Relaxed structures from a DFT study of atomic H adsorbed on Rh(111) precovered with 7.9 H per nm²

They can include metastable forms and reference structures, such as a clean host or a free molecule. Learned potentials proposed many of the starting structures, and made any amorphous part.

A slab (H8Rh64), relaxed in rev-vdW-DF2 with the first 32 atoms held:
72
Lattice="10.7803 0 0 -5.3901 9.336 0 0 0 22.5" pbc="T T F"
Rh 0 1.556 6
Rh 2.695 1.556 6
Rh 5.39 1.556 6
Rh 8.085 1.556 6
Rh -1.347 3.89 6
Rh 1.347 3.89 6
Rh 4.043 3.89 6
Rh 6.738 3.89 6
Rh -2.695 6.224 6
Rh 0 6.224 6
Rh 2.695 6.224 6
Rh 5.39 6.224 6
Rh -4.043 8.558 6
Rh -1.348 8.558 6
Rh 1.348 8.558 6
Rh 4.043 8.558 6
Rh 1.347 0.778 8.2
Rh 4.043 0.778 8.2
Rh 6.738 0.778 8.2
Rh 9.433 0.778 8.2
Rh 0 3.112 8.2
Rh 2.695 3.112 8.2
Rh 5.39 3.112 8.2
Rh 8.085 3.112 8.2
Rh -1.347 5.446 8.2
Rh 1.347 5.446 8.2
Rh 4.043 5.446 8.2
Rh 6.738 5.446 8.2
Rh -2.695 7.78 8.2
Rh 0 7.78 8.2
Rh 2.695 7.78 8.2
Rh 5.39 7.78 8.2
Rh -0.003 0.004 10.366
Rh 2.692 0 10.363
Rh 5.386 0 10.372
Rh 8.081 0.002 10.364
Rh -1.349 2.337 10.366
Rh 1.342 2.336 10.369
Rh 4.038 2.337 10.364
Rh 6.735 2.336 10.367
Rh -2.696 4.67 10.37
Rh -0.005 4.669 10.364
Rh 2.687 4.668 10.367
Rh 5.391 4.67 10.363
Rh -1.353 7.004 10.373
Rh 1.342 7.006 10.366
Rh 4.037 7.008 10.367
Rh 6.736 7.002 10.365
Rh 4.048 3.896 12.544
Rh 6.705 3.882 12.548
Rh -4.043 8.551 12.543
Rh 2.711 1.547 12.577
Rh -0.02 1.553 12.585
Rh 5.365 1.585 12.554
Rh 8.078 1.567 12.571
Rh -1.347 3.884 12.575
Rh 1.337 3.922 12.551
Rh -2.716 6.246 12.582
Rh 0.015 6.214 12.573
Rh 2.675 6.224 12.556
Rh 5.371 6.232 12.579
Rh -1.386 8.581 12.557
Rh 1.351 8.559 12.574
Rh 4.033 8.565 12.556
H 6.709 0.796 13.546
H 2.696 3.134 13.532
H -1.347 5.456 13.549
H -0.02 7.791 13.532
H 1.35 0.762 13.551
H 9.433 2.324 13.585
H 6.709 5.455 13.558
H 4.028 7.008 13.556

A slab (H8Rh64), relaxed in rev-vdW-DF2 with the first 32 atoms held:
72
Lattice="10.7803 0 0 -5.3901 9.336 0 0 0 22.5" pbc="T T F"
Rh 0 1.556 6
Rh 2.695 1.556 6
Rh 5.39 1.556 6
Rh 8.085 1.556 6
Rh -1.347 3.89 6
Rh 1.347 3.89 6
Rh 4.043 3.89 6
Rh 6.738 3.89 6
Rh -2.695 6.224 6
Rh 0 6.224 6
Rh 2.695 6.224 6
Rh 5.39 6.224 6
Rh -4.043 8.558 6
Rh -1.348 8.558 6
Rh 1.348 8.558 6
Rh 4.043 8.558 6
Rh 1.347 0.778 8.2
Rh 4.043 0.778 8.2
Rh 6.738 0.778 8.2
Rh 9.433 0.778 8.2
Rh 0 3.112 8.2
Rh 2.695 3.112 8.2
Rh 5.39 3.112 8.2
Rh 8.085 3.112 8.2
Rh -1.347 5.446 8.2
Rh 1.347 5.446 8.2
Rh 4.043 5.446 8.2
Rh 6.738 5.446 8.2
Rh -2.695 7.78 8.2
Rh 0 7.78 8.2
Rh 2.695 7.78 8.2
Rh 5.39 7.78 8.2
Rh -0.001 0.004 10.352
Rh 2.694 0.002 10.362
Rh 5.388 0 10.363
Rh 8.08 0.003 10.362
Rh 1.346 2.335 10.368
Rh 4.042 2.335 10.372
Rh 6.736 2.337 10.373
Rh 9.428 2.337 10.371
Rh -0.005 4.669 10.363
Rh 2.693 4.667 10.362
Rh 5.388 4.668 10.371
Rh 8.081 4.67 10.372
Rh -1.351 7 10.371
Rh 1.343 7.002 10.371
Rh 4.04 6.999 10.362
Rh 6.736 7 10.372
Rh -4.082 8.595 12.545
Rh 4.061 8.576 12.538
Rh -0.006 1.528 12.553
Rh 2.687 1.538 12.557
Rh 5.381 1.534 12.553
Rh 8.083 1.531 12.554
Rh -1.348 3.917 12.576
Rh 1.335 3.925 12.572
Rh 4.021 3.915 12.576
Rh 6.727 3.893 12.608
Rh -2.694 6.232 12.582
Rh -0.008 6.208 12.554
Rh 2.7 6.212 12.553
Rh 5.352 6.252 12.557
Rh -1.36 8.594 12.573
Rh 1.344 8.588 12.576
H -0.009 3.126 13.536
H 2.672 3.133 13.543
H 5.37 3.108 13.545
H 8.085 3.109 13.545
H 6.712 5.463 13.549
H -2.719 7.821 13.533
H -0.011 7.803 13.535
H 2.707 7.801 13.526

A slab (H8Rh64), relaxed in rev-vdW-DF2 with the first 32 atoms held:
72
Lattice="10.7803 0 0 -5.3901 9.336 0 0 0 22.5" pbc="T T F"
Rh 0 1.556 6
Rh 2.695 1.556 6
Rh 5.39 1.556 6
Rh 8.085 1.556 6
Rh -1.347 3.89 6
Rh 1.347 3.89 6
Rh 4.043 3.89 6
Rh 6.738 3.89 6
Rh -2.695 6.224 6
Rh 0 6.224 6
Rh 2.695 6.224 6
Rh 5.39 6.224 6
Rh -4.043 8.558 6
Rh -1.348 8.558 6
Rh 1.348 8.558 6
Rh 4.043 8.558 6
Rh 1.347 0.778 8.2
Rh 4.043 0.778 8.2
Rh 6.738 0.778 8.2
Rh 9.433 0.778 8.2
Rh 0 3.112 8.2
Rh 2.695 3.112 8.2
Rh 5.39 3.112 8.2
Rh 8.085 3.112 8.2
Rh -1.347 5.446 8.2
Rh 1.347 5.446 8.2
Rh 4.043 5.446 8.2
Rh 6.738 5.446 8.2
Rh -2.695 7.78 8.2
Rh 0 7.78 8.2
Rh 2.695 7.78 8.2
Rh 5.39 7.78 8.2
Rh 1.344 2.335 10.365
Rh 4.04 2.334 10.366
Rh 6.736 2.334 10.365
Rh 9.43 2.335 10.37
Rh -0.002 4.668 10.364
Rh 2.695 4.674 10.364
Rh 5.386 4.673 10.362
Rh 8.081 4.669 10.363
Rh -1.35 7.003 10.371
Rh 1.347 7.001 10.371
Rh 4.04 7.003 10.376
Rh 6.733 7.001 10.37
Rh -2.697 9.334 10.364
Rh -0.003 9.334 10.363
Rh 2.695 9.334 10.361
Rh 5.386 9.333 10.362
Rh 1.345 3.909 12.542
Rh 6.72 3.91 12.544
Rh 0.008 1.546 12.552
Rh 8.065 1.549 12.552
Rh 2.675 1.56 12.56
Rh 5.395 1.558 12.562
Rh -1.358 3.921 12.582
Rh 4.034 3.887 12.565
Rh -2.702 6.202 12.556
Rh -0.01 6.202 12.557
Rh 2.662 6.207 12.588
Rh 5.407 6.204 12.585
Rh -4.054 8.591 12.569
Rh -1.359 8.575 12.569
Rh 1.334 8.593 12.569
Rh 4.028 8.61 12.573
H 4.043 2.305 13.546
H 0.002 3.128 13.533
H 8.057 3.133 13.536
H -2.713 7.791 13.534
H -0.013 7.792 13.535
H 2.676 7.813 13.538
H 5.382 7.815 13.535
H 4.026 5.434 13.559

A slab (H8Rh64), relaxed in rev-vdW-DF2 with the first 32 atoms held:
72
Lattice="10.7803 0 0 -5.3901 9.336 0 0 0 22.5" pbc="T T F"
Rh 0 1.556 6
Rh 2.695 1.556 6
Rh 5.39 1.556 6
Rh 8.085 1.556 6
Rh -1.347 3.89 6
Rh 1.347 3.89 6
Rh 4.043 3.89 6
Rh 6.738 3.89 6
Rh -2.695 6.224 6
Rh 0 6.224 6
Rh 2.695 6.224 6
Rh 5.39 6.224 6
Rh -4.043 8.558 6
Rh -1.348 8.558 6
Rh 1.348 8.558 6
Rh 4.043 8.558 6
Rh 1.347 0.778 8.2
Rh 4.043 0.778 8.2
Rh 6.738 0.778 8.2
Rh 9.433 0.778 8.2
Rh 0 3.112 8.2
Rh 2.695 3.112 8.2
Rh 5.39 3.112 8.2
Rh 8.085 3.112 8.2
Rh -1.347 5.446 8.2
Rh 1.347 5.446 8.2
Rh 4.043 5.446 8.2
Rh 6.738 5.446 8.2
Rh -2.695 7.78 8.2
Rh 0 7.78 8.2
Rh 2.695 7.78 8.2
Rh 5.39 7.78 8.2
Rh 2.691 0.002 10.361
Rh 5.383 0.004 10.371
Rh 8.081 0.002 10.361
Rh 10.773 0.004 10.371
Rh 1.341 2.338 10.371
Rh 4.039 2.336 10.361
Rh 6.731 2.338 10.371
Rh 9.429 2.336 10.361
Rh -0.004 4.67 10.361
Rh 2.688 4.672 10.371
Rh 5.386 4.67 10.361
Rh 8.078 4.672 10.371
Rh -1.354 7.006 10.371
Rh 1.344 7.004 10.361
Rh 4.036 7.006 10.371
Rh 6.734 7.004 10.361
Rh 2.709 1.548 12.573
Rh 8.1 1.548 12.573
Rh -0.032 1.574 12.557
Rh 5.359 1.574 12.557
Rh -1.333 3.882 12.573
Rh 1.316 3.908 12.557
Rh 4.057 3.882 12.573
Rh 6.706 3.908 12.557
Rh -2.727 6.242 12.557
Rh 0.014 6.216 12.573
Rh 2.663 6.242 12.557
Rh 5.405 6.216 12.573
Rh -4.028 8.55 12.573
Rh 1.362 8.55 12.573
Rh -1.379 8.576 12.557
Rh 4.011 8.576 12.557
H 1.344 0.78 13.532
H 6.733 0.781 13.532
H 2.691 3.114 13.532
H 8.081 3.115 13.532
H -1.352 5.448 13.533
H 4.038 5.449 13.532
H -0.004 7.783 13.532
H 5.386 7.783 13.532

A slab (H9Rh64), relaxed in rev-vdW-DF2 with the first 32 atoms held:
73
Lattice="10.7803 0 0 -5.3901 9.336 0 0 0 22.5" pbc="T T F"
Rh 0 1.556 6
Rh 2.695 1.556 6
Rh 5.39 1.556 6
Rh 8.085 1.556 6
Rh -1.347 3.89 6
Rh 1.347 3.89 6
Rh 4.043 3.89 6
Rh 6.738 3.89 6
Rh -2.695 6.224 6
Rh 0 6.224 6
Rh 2.695 6.224 6
Rh 5.39 6.224 6
Rh -4.043 8.558 6
Rh -1.348 8.558 6
Rh 1.348 8.558 6
Rh 4.043 8.558 6
Rh 1.347 0.778 8.2
Rh 4.043 0.778 8.2
Rh 6.738 0.778 8.2
Rh 9.433 0.778 8.2
Rh 0 3.112 8.2
Rh 2.695 3.112 8.2
Rh 5.39 3.112 8.2
Rh 8.085 3.112 8.2
Rh -1.347 5.446 8.2
Rh 1.347 5.446 8.2
Rh 4.043 5.446 8.2
Rh 6.738 5.446 8.2
Rh -2.695 7.78 8.2
Rh 0 7.78 8.2
Rh 2.695 7.78 8.2
Rh 5.39 7.78 8.2
Rh 2.69 0.003 10.362
Rh 5.389 0.003 10.362
Rh 8.085 0.001 10.369
Rh 10.777 0.002 10.373
Rh 1.342 2.336 10.377
Rh 4.038 2.336 10.359
Rh 6.736 2.335 10.37
Rh 9.432 2.333 10.369
Rh 0 4.665 10.363
Rh 2.693 4.67 10.369
Rh 5.386 4.671 10.359
Rh 8.082 4.668 10.362
Rh -1.351 7.004 10.367
Rh 1.35 7.003 10.363
Rh 4.039 7.006 10.377
Rh 6.732 7.004 10.362
Rh 5.354 1.563 12.55
Rh 6.713 3.917 12.55
Rh 2.723 1.538 12.574
Rh -0.035 1.55 12.587
Rh 8.081 1.558 12.587
Rh -1.363 3.915 12.567
Rh 1.328 3.928 12.58
Rh 4.06 3.88 12.561
Rh -2.711 6.224 12.557
Rh -0.001 6.225 12.56
Rh 2.652 6.221 12.58
Rh 5.419 6.209 12.574
Rh -4.034 8.553 12.563
Rh -1.355 8.572 12.557
Rh 1.318 8.559 12.567
Rh 4.03 8.591 12.587
H 1.348 0.765 13.539
H 6.696 0.782 13.543
H -0.027 3.139 13.55
H 2.713 3.119 13.532
H 8.061 3.146 13.543
H 4.045 5.427 13.532
H -1.345 7 13.536
H 2.658 7.79 13.549
H 5.402 7.786 13.539

A slab (H9Rh64), relaxed in rev-vdW-DF2 with the first 32 atoms held:
73
Lattice="10.7803 0 0 -5.3901 9.336 0 0 0 22.5" pbc="T T F"
Rh 0 1.556 6
Rh 2.695 1.556 6
Rh 5.39 1.556 6
Rh 8.085 1.556 6
Rh -1.347 3.89 6
Rh 1.347 3.89 6
Rh 4.043 3.89 6
Rh 6.738 3.89 6
Rh -2.695 6.224 6
Rh 0 6.224 6
Rh 2.695 6.224 6
Rh 5.39 6.224 6
Rh -4.043 8.558 6
Rh -1.348 8.558 6
Rh 1.348 8.558 6
Rh 4.043 8.558 6
Rh 1.347 0.778 8.2
Rh 4.043 0.778 8.2
Rh 6.738 0.778 8.2
Rh 9.433 0.778 8.2
Rh 0 3.112 8.2
Rh 2.695 3.112 8.2
Rh 5.39 3.112 8.2
Rh 8.085 3.112 8.2
Rh -1.347 5.446 8.2
Rh 1.347 5.446 8.2
Rh 4.043 5.446 8.2
Rh 6.738 5.446 8.2
Rh -2.695 7.78 8.2
Rh 0 7.78 8.2
Rh 2.695 7.78 8.2
Rh 5.39 7.78 8.2
Rh 0.002 0.006 10.361
Rh 2.694 0.008 10.377
Rh 5.381 0.005 10.363
Rh 8.082 0.004 10.361
Rh -1.347 2.337 10.369
Rh 1.35 2.333 10.376
Rh 4.035 2.331 10.377
Rh 6.735 2.336 10.371
Rh -2.694 4.668 10.368
Rh -0.002 4.666 10.369
Rh 2.691 4.663 10.361
Rh 5.388 4.664 10.363
Rh -4.04 7.005 10.363
Rh -1.35 7.004 10.371
Rh 1.342 7.002 10.361
Rh 4.04 7.003 10.363
Rh 2.689 6.218 12.547
Rh 5.377 6.231 12.526
Rh 1.327 8.57 12.547
Rh 4.044 8.566 12.547
Rh -0.04 1.537 12.576
Rh 5.412 1.536 12.575
Rh 8.076 1.526 12.552
Rh 2.685 1.562 12.623
Rh -1.358 3.896 12.597
Rh 1.344 3.934 12.576
Rh 4.031 3.941 12.57
Rh 6.714 3.919 12.572
Rh -2.732 6.23 12.572
Rh 0.022 6.247 12.552
Rh -4.093 8.543 12.57
Rh -1.319 8.549 12.575
H -0.016 3.121 13.545
H 5.383 3.135 13.536
H 8.059 3.11 13.537
H -1.359 5.47 13.537
H -2.719 7.774 13.536
H 2.682 7.788 13.527
H 1.297 0.759 13.561
H 4.067 0.764 13.563
H 2.686 3.165 13.561

A slab (H9Rh64), relaxed in rev-vdW-DF2 with the first 32 atoms held:
73
Lattice="10.7803 0 0 -5.3901 9.336 0 0 0 22.5" pbc="T T F"
Rh 0 1.556 6
Rh 2.695 1.556 6
Rh 5.39 1.556 6
Rh 8.085 1.556 6
Rh -1.347 3.89 6
Rh 1.347 3.89 6
Rh 4.043 3.89 6
Rh 6.738 3.89 6
Rh -2.695 6.224 6
Rh 0 6.224 6
Rh 2.695 6.224 6
Rh 5.39 6.224 6
Rh -4.043 8.558 6
Rh -1.348 8.558 6
Rh 1.348 8.558 6
Rh 4.043 8.558 6
Rh 1.347 0.778 8.2
Rh 4.043 0.778 8.2
Rh 6.738 0.778 8.2
Rh 9.433 0.778 8.2
Rh 0 3.112 8.2
Rh 2.695 3.112 8.2
Rh 5.39 3.112 8.2
Rh 8.085 3.112 8.2
Rh -1.347 5.446 8.2
Rh 1.347 5.446 8.2
Rh 4.043 5.446 8.2
Rh 6.738 5.446 8.2
Rh -2.695 7.78 8.2
Rh 0 7.78 8.2
Rh 2.695 7.78 8.2
Rh 5.39 7.78 8.2
Rh 2.694 0.003 10.363
Rh 5.389 0.003 10.363
Rh 8.085 0.001 10.368
Rh 10.775 0.001 10.364
Rh -1.349 2.335 10.363
Rh 1.347 2.337 10.372
Rh 4.039 2.337 10.368
Rh 6.738 2.335 10.371
Rh -2.696 4.671 10.363
Rh 0.001 4.67 10.368
Rh 2.692 4.669 10.372
Rh 5.387 4.671 10.37
Rh -1.347 7.003 10.369
Rh 1.347 7.002 10.361
Rh 4.04 7.003 10.372
Rh 6.735 7.003 10.361
Rh 2.695 1.537 12.549
Rh 5.407 6.232 12.55
Rh -0.02 1.55 12.574
Rh 5.368 1.546 12.578
Rh 8.087 1.579 12.553
Rh -1.383 3.883 12.572
Rh 1.331 3.906 12.585
Rh 4.037 3.896 12.606
Rh 6.753 3.907 12.553
Rh -2.728 6.222 12.576
Rh 0.009 6.241 12.555
Rh 2.66 6.23 12.575
Rh -4.055 8.569 12.572
Rh -1.347 8.582 12.551
Rh 1.311 8.55 12.57
Rh 4.045 8.568 12.584
H 6.715 0.777 13.541
H 2.683 3.114 13.55
H 5.394 3.119 13.546
H -1.369 5.449 13.536
H 4.034 5.462 13.543
H -2.707 7.794 13.548
H -0.034 3.115 13.555
H 2.655 7.778 13.555
H -5.385 9.329 13.589

A slab (H9Rh64), relaxed in rev-vdW-DF2 with the first 32 atoms held:
73
Lattice="10.7803 0 0 -5.3901 9.336 0 0 0 22.5" pbc="T T F"
Rh 0 1.556 6
Rh 2.695 1.556 6
Rh 5.39 1.556 6
Rh 8.085 1.556 6
Rh -1.347 3.89 6
Rh 1.347 3.89 6
Rh 4.043 3.89 6
Rh 6.738 3.89 6
Rh -2.695 6.224 6
Rh 0 6.224 6
Rh 2.695 6.224 6
Rh 5.39 6.224 6
Rh -4.043 8.558 6
Rh -1.348 8.558 6
Rh 1.348 8.558 6
Rh 4.043 8.558 6
Rh 1.347 0.778 8.2
Rh 4.043 0.778 8.2
Rh 6.738 0.778 8.2
Rh 9.433 0.778 8.2
Rh 0 3.112 8.2
Rh 2.695 3.112 8.2
Rh 5.39 3.112 8.2
Rh 8.085 3.112 8.2
Rh -1.347 5.446 8.2
Rh 1.347 5.446 8.2
Rh 4.043 5.446 8.2
Rh 6.738 5.446 8.2
Rh -2.695 7.78 8.2
Rh 0 7.78 8.2
Rh 2.695 7.78 8.2
Rh 5.39 7.78 8.2
Rh -0.002 0.009 10.372
Rh 2.693 0.009 10.371
Rh 5.389 0.008 10.371
Rh 8.082 0.008 10.372
Rh 1.346 2.335 10.381
Rh 4.04 2.332 10.378
Rh 6.736 2.33 10.377
Rh 9.432 2.332 10.379
Rh 0 4.662 10.37
Rh 2.692 4.661 10.369
Rh 5.387 4.659 10.362
Rh 8.085 4.658 10.362
Rh -4.044 7.006 10.355
Rh -1.348 7.005 10.353
Rh 1.345 7.005 10.363
Rh 4.039 7.005 10.354
Rh -2.705 6.245 12.515
Rh 5.384 6.245 12.514
Rh -0.039 6.263 12.545
Rh 2.715 6.261 12.542
Rh -4.045 8.515 12.548
Rh -1.354 8.522 12.547
Rh 1.344 8.533 12.549
Rh 4.041 8.519 12.546
Rh -0.01 1.545 12.611
Rh 2.686 1.545 12.609
Rh 5.38 1.55 12.615
Rh 8.076 1.549 12.613
Rh -1.373 3.941 12.574
Rh 1.334 3.921 12.604
Rh 4.041 3.939 12.574
Rh 6.723 3.947 12.571
H 1.337 5.508 13.53
H 1.336 0.747 13.561
H 4.031 0.747 13.564
H 9.425 0.743 13.561
H 6.728 0.753 13.569
H -0.025 3.14 13.552
H 2.687 3.14 13.553
H 5.377 3.161 13.553
H 8.064 3.16 13.55

A slab (H9Rh64), relaxed in rev-vdW-DF2 with the first 32 atoms held:
73
Lattice="10.7803 0 0 -5.3901 9.336 0 0 0 22.5" pbc="T T F"
Rh 0 1.556 6
Rh 2.695 1.556 6
Rh 5.39 1.556 6
Rh 8.085 1.556 6
Rh -1.347 3.89 6
Rh 1.347 3.89 6
Rh 4.043 3.89 6
Rh 6.738 3.89 6
Rh -2.695 6.224 6
Rh 0 6.224 6
Rh 2.695 6.224 6
Rh 5.39 6.224 6
Rh -4.043 8.558 6
Rh -1.348 8.558 6
Rh 1.348 8.558 6
Rh 4.043 8.558 6
Rh 1.347 0.778 8.2
Rh 4.043 0.778 8.2
Rh 6.738 0.778 8.2
Rh 9.433 0.778 8.2
Rh 0 3.112 8.2
Rh 2.695 3.112 8.2
Rh 5.39 3.112 8.2
Rh 8.085 3.112 8.2
Rh -1.347 5.446 8.2
Rh 1.347 5.446 8.2
Rh 4.043 5.446 8.2
Rh 6.738 5.446 8.2
Rh -2.695 7.78 8.2
Rh 0 7.78 8.2
Rh 2.695 7.78 8.2
Rh 5.39 7.78 8.2
Rh 2.692 0 10.375
Rh 8.077 0 10.374
Rh 10.774 0.002 10.36
Rh -1.353 2.343 10.372
Rh 1.343 2.341 10.364
Rh 4.038 2.339 10.371
Rh 6.734 2.337 10.361
Rh -2.698 4.674 10.362
Rh -0.005 4.674 10.369
Rh 2.694 4.673 10.363
Rh 5.385 4.673 10.376
Rh -1.35 7.003 10.368
Rh 1.341 7.005 10.368
Rh 4.037 7.003 10.372
Rh 6.734 7.002 10.376
Rh -0.006 9.335 10.36
Rh 1.352 3.904 12.549
Rh 0.017 1.55 12.574
Rh 5.407 1.546 12.565
Rh 2.659 1.575 12.557
Rh 8.056 1.573 12.557
Rh -1.365 3.916 12.556
Rh 3.999 3.885 12.577
Rh 6.768 3.872 12.572
Rh -2.684 6.217 12.575
Rh -0.011 6.227 12.582
Rh 2.654 6.22 12.575
Rh 5.378 6.254 12.587
Rh -4.083 8.58 12.554
Rh -1.339 8.553 12.578
Rh 1.311 8.568 12.552
Rh 4.053 8.561 12.578
H 4.039 0.787 13.531
H 9.429 0.788 13.542
H 0.001 3.118 13.529
H 5.394 3.098 13.529
H 6.75 5.445 13.543
H 3.998 5.451 13.55
H -2.72 7.792 13.528
H 2.671 7.792 13.533
H -0.143 6.334 14.151
